Relaxed crystal structures

YSiS3 (R-3), relaxed in r2SCAN:
{"group": "R-3", "cell": {"a": 6.526, "c": 20.136}, "sites": [["Y", "6c", 0, 0, 0.334], ["Si", "6c", 0, 0, 0.0557], ["S", "18f", 0.3194, 0.0014, 0.0825]]}

YSiBr5 (P21/m), relaxed in r2SCAN:
{"group": "P2_1/m", "cell": {"a": 7.201, "b": 4.087, "c": 18.52, "beta": 108.2}, "sites": [["Y", "2e", -0.0215, 0.25, 0.1083], ["Br", "2e", 0.2253, 0.75, 0.1837], ["Br", "2e", 0.2205, 0.25, -0.0003], ["Br", "2e", 0.7162, 0.25, 0.1762], ["Si", "2e", -0.0515, 0.75, 0.4662], ["Br", "2e", 0.0642, 0.75, 0.3682], ["Br", "2e", 0.6243, 0.75, 0.4264]]}

YInSiO4 (Pnma), relaxed in r2SCAN:
{"group": "Pnma", "cell": {"a": 11.665, "b": 6.403, "c": 5.493}, "sites": [["Y", "4c", 0.2145, 0.25, 0.06], ["In", "4c", 0.0387, 0.25, 0.5911], ["Si", "4c", 0.3822, 0.25, 0.4882], ["O", "4c", 0.0215, 0.25, 0.0174], ["O", "4c", 0.3541, 0.25, 0.7811], ["O", "8d", 0.1795, 0.554, 0.8481]]}

TlYSiO4 (Pnma), relaxed in r2SCAN:
{"group": "Pnma", "cell": {"a": 11.409, "b": 6.425, "c": 5.597}, "sites": [["Tl", "4c", 0.057, 0.25, 0.0566], ["Y", "4c", 0.2213, 0.25, 0.5314], ["Si", "4c", 0.3873, 0.25, 0.9674], ["O", "4c", 0.0274, 0.25, 0.5791], ["O", "4c", 0.3603, 0.25, 0.2535], ["O", "8d", 0.1805, 0.5556, 0.3313]]}

YSiBrF4 (P21/m), relaxed in r2SCAN:
{"group": "P2_1/m", "cell": {"a": 8.642, "b": 4.058, "c": 16.901, "beta": 98.77}, "sites": [["Y", "2e", 0.0302, 0.25, 0.1006], ["Y", "2e", 0.5299, 0.25, 0.1009], ["F", "2e", 0.0108, 0.75, 0.0396], ["F", "2e", 0.5127, 0.75, 0.0398], ["F", "2e", 0.2759, 0.25, 0.0864], ["F", "2e", 0.776, 0.25, 0.0876], ["Br", "2e", 0.069, 0.75, 0.2207], ["Br", "2e", 0.5638, 0.75, 0.2215], ["Si", "2e", -0.0067, 0.25, 0.5358], ["F", "2e", 0.1302, 0.25, 0.61], ["F", "2e", 0.834, 0.25, 0.5727], ["Si", "2e", 0.4948, 0.75, 0.5364], ["F", "2e", 0.6337, 0.75, 0.6097], ["F", "2e", 0.3383, 0.75, 0.5758]]}

YSiHBrF3 (P2/m), relaxed in r2SCAN:
{"group": "P2/m", "cell": {"a": 8.101, "b": 4.241, "c": 16.428, "beta": 96.78}, "sites": [["Y", "2m", 0.3996, 0, 0.1033], ["Y", "2m", 0.8998, 0, 0.1033], ["F", "2m", 0.1348, 0, 0.0411], ["F", "2m", 0.6348, 0, 0.0412], ["Br", "2m", 0.1794, 0, 0.227], ["Br", "2m", 0.6792, 0, 0.2269], ["F", "2n", 0.3953, 0.5, 0.0855], ["F", "2n", 0.8956, 0.5, 0.0856], ["Si", "2n", 0.2631, 0.5, 0.554], ["F", "2n", 0.4365, 0.5, 0.6116], ["F", "2n", 0.1199, 0.5, 0.6131], ["Si", "2m", 0.2449, 0, 0.4817], ["H", "2m", 0.3792, 0, 0.4275], ["H", "2m", 0.0842, 0, 0.4279]]}

YGeSiH4BrF2 (P2/m), relaxed in r2SCAN:
{"group": "P2/m", "cell": {"a": 8.109, "b": 4.19, "c": 21.351, "beta": 89.43}, "sites": [["Y", "2m", 0.3729, 0, 0.0789], ["Y", "2m", 0.873, 0, 0.079], ["F", "2m", 0.1241, 0, 0.0317], ["F", "2m", 0.6242, 0, 0.0316], ["Br", "2m", 0.1206, 0, 0.1738], ["Br", "2m", 0.6203, 0, 0.1734], ["F", "2n", 0.3733, 0.5, 0.0632], ["F", "2n", 0.8734, 0.5, 0.0632], ["Ge", "2n", 0.2507, 0.5, 0.3493], ["H", "2n", 0.0863, 0.5, 0.3146], ["H", "2n", 0.3846, 0.5, 0.2982], ["Si", "2m", 0.267, 0, 0.4071], ["H", "2m", 0.1298, 0, 0.4539], ["H", "2m", 0.423, 0, 0.4431], ["Si", "2m", 0.7467, 0, 0.3613], ["H", "2m", 0.5881, 0, 0.327], ["H", "2m", 0.8805, 0, 0.3131], ["Ge", "2n", 0.7652, 0.5, 0.4187], ["H", "2n", 0.6318, 0.5, 0.47], ["H", "2n", 0.93, 0.5, 0.453]]}

YSiHBrF3 (Pm), relaxed in r2SCAN:
{"group": "Pm", "cell": {"a": 5.784, "b": 3.778, "c": 11.269, "beta": 92}, "sites": [["Y", "1a", 0.2593, 0, 0.0596], ["Y", "1b", 0.7518, 0.5, 0.9061], ["F", "1b", 0.0115, 0.5, 0.0612], ["F", "1a", 1.0123, 0, 0.9025], ["F", "1b", 0.3732, 0.5, 0.9455], ["F", "1a", 0.6373, 0, 0.006], ["Br", "1b", 0.4825, 0.5, 0.2179], ["Br", "1a", 0.6122, 0, 0.7243], ["Si", "1a", 1.0271, 0, 0.3907], ["F", "1a", 0.0363, 0, 0.2454], ["F", "1a", 0.7564, 0, 0.4126], ["Si", "1b", 0.1829, 0.5, 0.4795], ["H", "1b", 0.4374, 0.5, 0.4904], ["H", "1b", 1.0812, 0.5, 0.5993]]}

Y4Si3H4Br4F10 (C2/m), relaxed in r2SCAN:
{"group": "C2/m", "cell": {"a": 13.173, "b": 8.063, "c": 16.698, "beta": 84.33}, "sites": [["Y", "4i", 0.1609, 0, 0.1014], ["Y", "4i", 0.661, 0, 0.102], ["Y", "8j", 0.4109, 0.2499, 0.1017], ["F", "4i", 0.83, 0, 0.0355], ["F", "4i", 0.3298, 0, 0.0346], ["F", "8j", 0.0799, 0.2494, 0.0351], ["F", "4i", -0.0073, 0, 0.0934], ["F", "4i", 0.4931, 0, 0.0927], ["F", "8j", 0.2429, 0.2501, 0.0929], ["Br", "4i", 0.8103, 0, 0.2212], ["Br", "4i", 0.311, 0, 0.2198], ["Br", "8j", 0.0607, 0.2499, 0.2205], ["Si", "4i", 0.0747, 0, 0.5387], ["Si", "4i", 0.2529, 0, 0.4745], ["Si", "4i", 0.4153, 0, 0.5383], ["H", "8j", 0.0662, 0.1481, 0.592], ["H", "8j", 0.4102, 0.1481, 0.5915], ["F", "8j", 0.2599, 0.1587, 0.4161]]}

Y8Si6H7Br8F21 (P1), relaxed in r2SCAN:
{"group": "P1", "cell": {"a": 7.716, "b": 7.716, "c": 16.661, "alpha": 81.29, "beta": 85.38, "gamma": 64.06}, "sites": [["Y", "1a", 0.161, 0.161, 0.1017], ["Y", "1a", 0.6348, 0.1873, 0.1018], ["Y", "1a", 0.1348, 0.6872, 0.1019], ["Y", "1a", 0.661, 0.661, 0.102], ["Y", "1a", 0.2899, 0.3979, 0.8956], ["Y", "1a", 0.8158, 0.3717, 0.8958], ["Y", "1a", 0.3154, 0.8723, 0.8957], ["Y", "1a", 0.7898, 0.8978, 0.8958], ["F", "1a", 0.3322, 0.3287, 0.0326], ["F", "1a", 0.784, 0.3768, 0.0328], ["F", "1a", 0.2836, 0.8773, 0.0327], ["F", "1a", 0.832, 0.829, 0.0329], ["F", "1a", 0.1186, 0.2302, 0.9647], ["F", "1a", 0.6666, 0.1823, 0.9647], ["F", "1a", 0.1666, 0.682, 0.9647], ["F", "1a", 0.6187, 0.73, 0.9648], ["F", "1a", 0.4621, 0.5227, 0.0928], ["F", "1a", 0.9936, 0.4908, 0.0929], ["F", "1a", 0.4939, 0.9907, 0.0931], ["F", "1a", 0.9621, 1.0222, 0.0932], ["F", "1a", -0.0118, 0.0366, 0.9048], ["F", "1a", 0.4573, 0.0681, 0.9047], ["F", "1a", -0.0433, 0.5681, 0.9043], ["F", "1a", 0.4883, 0.5372, 0.9043], ["Br", "1a", 0.3108, 0.2963, 0.2211], ["Br", "1a", 0.8013, 0.3046, 0.2218], ["Br", "1a", 0.3021, 0.805, 0.2217], ["Br", "1a", 0.8114, 0.7948, 0.2221], ["Br", "1a", 0.141, 0.2614, 0.7761], ["Br", "1a", 0.6486, 0.2554, 0.7759], ["Br", "1a", 0.147, 0.7547, 0.7759], ["Br", "1a", 0.6389, 0.7645, 0.7756], ["Si", "1a", 0.2015, -0.0426, 0.5362], ["Si", "1a", 0.5343, 0.2902, 0.5361], ["Si", "1a", 0.8558, 0.6363, 0.5349], ["Si", "1a", 0.3736, 0.1431, 0.4645], ["Si", "1a", 0.7178, 0.4663, 0.4658], ["Si", "1a", 1.05, 0.7984, 0.4659], ["F", "1a", 1.0365, 0.1079, 0.5899], ["F", "1a", 0.3651, 0.4363, 0.5899], ["F", "1a", 0.8961, 1.2936, 0.426], ["F", "1a", 0.5409, -0.0053, 0.4105], ["F", "1a", 0.2366, 0.6342, 0.426], ["H", "1a", 0.603, 0.6053, 0.3972], ["H", "1a", 0.3397, 0.8003, 0.594], ["H", "1a", 0.6714, 0.1317, 0.5938], ["H", "1a", 0.9668, 0.5009, 0.6053], ["H", "1a", 0.2356, 0.3008, 0.4075], ["H", "1a", 0.686, 0.7942, 0.5691], ["H", "1a", 0.9348, -0.0626, 0.3972]]}

Y4Si3H4Br4F10 (P-1), relaxed in r2SCAN:
{"group": "P-1", "cell": {"a": 7.71, "b": 7.712, "c": 16.626, "alpha": 84.42, "beta": 82.43, "gamma": 64.04}, "sites": [["Y", "2i", 0.0855, 0.0969, 0.3969], ["Y", "2i", 0.1109, 0.5714, 0.397], ["Y", "2i", 0.3895, 0.928, 0.6031], ["Y", "2i", 0.4144, 0.4031, 0.6032], ["Si", "2i", 0.0982, 0.5835, 0.9662], ["Si", "2i", 0.2333, 0.7537, 0.038], ["Si", "2i", 0.4283, 0.9133, 0.9662], ["H", "2i", 0.0202, 0.2723, 0.0941], ["H", "2i", 0.0598, 0.9138, 0.0771], ["H", "2i", 0.3053, 0.0521, 0.9056], ["H", "2i", 0.3402, 0.6242, 0.1043], ["Br", "2i", 0.0323, 0.5697, 0.723], ["Br", "2i", 0.0416, 0.0611, 0.7232], ["Br", "2i", 0.4606, 0.4359, 0.2773], ["Br", "2i", 0.4663, 0.9297, 0.277], ["F", "2i", 0.0526, 0.6036, 0.5341], ["F", "2i", 0.0992, 0.0572, 0.5341], ["F", "2i", 0.2185, 0.2613, 0.5944], ["F", "2i", 0.2487, 0.7311, 0.5941], ["F", "2i", 0.2508, 0.7688, 0.4056], ["F", "2i", 0.2777, 0.4179, 0.9154], ["F", "2i", 0.2814, 0.2383, 0.406], ["F", "2i", 0.3883, 0.2491, 0.0844], ["F", "2i", 0.4007, 0.443, 0.466], ["F", "2i", 0.4475, 0.8961, 0.4659]]}

Y4Si3H4Br4F10 (P-1), relaxed in r2SCAN:
{"group": "P-1", "cell": {"a": 7.712, "b": 7.71, "c": 17.416, "alpha": 86.11, "beta": 72.95, "gamma": 63.96}, "sites": [["Y", "2i", 0.1614, 0.0436, 0.3979], ["Y", "2i", 0.1364, 0.5688, 0.3978], ["Y", "2i", 0.3634, 0.9313, 0.6022], ["Y", "2i", 0.3386, 0.4562, 0.6022], ["Si", "2i", 0.1038, 0.577, 0.9608], ["Si", "2i", 0.2325, 0.7518, 0.0258], ["Si", "2i", 0.4405, 0.9213, 0.9618], ["H", "2i", 0.0144, 0.281, 0.0881], ["F", "2i", 0.0345, 0.9147, 0.0865], ["H", "2i", 0.3167, 0.0729, 0.9173], ["F", "2i", 0.3506, 0.6003, 0.0818], ["Br", "2i", -0.0681, 0.622, 0.7212], ["Br", "2i", -0.0776, 0.1312, 0.7207], ["Br", "2i", 0.5773, 0.3682, 0.2786], ["Br", "2i", 0.5697, 0.8759, 0.279], ["F", "2i", 0.0819, 0.5669, 0.5339], ["F", "2i", 0.036, 0.1128, 0.5338], ["F", "2i", 0.2025, 0.2569, 0.5933], ["F", "2i", 0.1724, 0.7869, 0.5934], ["F", "2i", 0.3279, 0.7127, 0.4067], ["H", "2i", 0.2838, 0.4253, 0.9036], ["F", "2i", 0.2979, 0.2429, 0.4062], ["H", "2i", 0.3801, 0.2201, 0.0994], ["F", "2i", 0.4638, 0.3872, 0.4661], ["F", "2i", 0.4178, 0.9334, 0.4662]]}

Y4Si3H4Br4F10 (P-1), relaxed in r2SCAN:
{"group": "P-1", "cell": {"a": 10.459, "b": 6.852, "c": 16.972, "alpha": 80.99, "beta": 98.29, "gamma": 131.01}, "sites": [["Y", "2i", 0.2613, 0.0553, 0.1], ["Y", "2i", 0.5114, 0.8052, 0.1002], ["Y", "2i", 0.7615, 0.555, 0.1002], ["Y", "2i", 0.0116, 0.3055, 0.1001], ["F", "2i", 0.7539, 0.9082, 0.0348], ["F", "2i", 0.0035, 0.6564, 0.0346], ["F", "2i", 0.2542, 0.4064, 0.0346], ["F", "2i", 0.5048, 0.158, 0.0346], ["Br", "2i", 0.7762, 0.8572, 0.2174], ["Br", "2i", 0.0266, 0.6092, 0.2172], ["Br", "2i", 0.2745, 0.3564, 0.2172], ["Br", "2i", 0.5244, 0.107, 0.2172], ["F", "2i", 0.0101, -0.0257, 0.0911], ["F", "2i", 0.2607, 0.7247, 0.0909], ["F", "2i", 0.5109, 0.4751, 0.0916], ["F", "2i", 0.7606, 0.2244, 0.0923], ["Si", "2i", 0.1286, 0.1899, 0.5232], ["Si", "2i", 0.304, 0.0899, 0.5665], ["Si", "2i", 0.4168, 0.049, 0.467], ["H", "2i", 0.2082, 0.3935, 0.4555], ["H", "2i", 1.1001, 0.2823, 0.5869], ["F", "2i", 0.4608, 0.2953, 0.624], ["F", "2i", 0.1947, 0.8182, 0.6196], ["H", "2i", 0.523, 0.2956, 0.4156], ["H", "2i", 0.2774, 0.8389, 0.4164]]}
